Relaxed crystal structures

PbBi2Po2S2 (R-3m), relaxed in r2SCAN+rVV10:
{"group": "R-3m", "cell": {"a": 4.293, "c": 40.856}, "sites": [["Pb", "3a", 0, 0, 0], ["Bi", "6c", 0, 0, 0.4161], ["Po", "6c", 0, 0, 0.1286], ["S", "6c", 0, 0, 0.2927]]}

DyPoBr (Pmmn), relaxed in r2SCAN+rVV10:
{"group": "Pmmn", "origin": 2, "cell": {"a": 4.235, "b": 6.215, "c": 8.179}, "sites": [["Dy", "2a", 0.25, 0.25, 0.1448], ["Po", "2b", 0.25, 0.75, 0.1415], ["Br", "2b", 0.25, 0.75, 0.6292]]}

Pb2Bi2Po2S3 (P-3m1), relaxed in r2SCAN+rVV10:
{"group": "P-3m1", "cell": {"a": 4.274, "c": 17.085}, "sites": [["Pb", "2d", "1/3", "2/3", 0.0985], ["Bi", "2c", 0, 0, 0.2975], ["Po", "2d", "1/3", "2/3", 0.4073], ["S", "1a", 0, 0, 0], ["S", "2d", "1/3", "2/3", 0.8038]]}

TmBiPo3 (R-3m), no spin, relaxed in r2SCAN+rVV10:
{"group": "R-3m", "cell": {"a": 4.445, "c": 64.182}, "sites": [["Tm", "6c", 0, 0, 0.0513], ["Bi", "6c", 0, 0, 0.4493], ["Po", "6c", 0, 0, 0.3595], ["Po", "6c", 0, 0, 0.749], ["Po", "6c", 0, 0, 0.1436]]}

Pb2Bi2Po5 (P-3m1), relaxed in r2SCAN+rVV10:
{"group": "P-3m1", "cell": {"a": 4.578, "c": 18.216}, "sites": [["Pb", "2d", "1/3", "2/3", 0.1087], ["Bi", "2c", 0, 0, 0.3288], ["Po", "2d", "1/3", "2/3", 0.4238], ["Po", "1a", 0, 0, 0], ["Po", "2d", "1/3", "2/3", 0.7836]]}
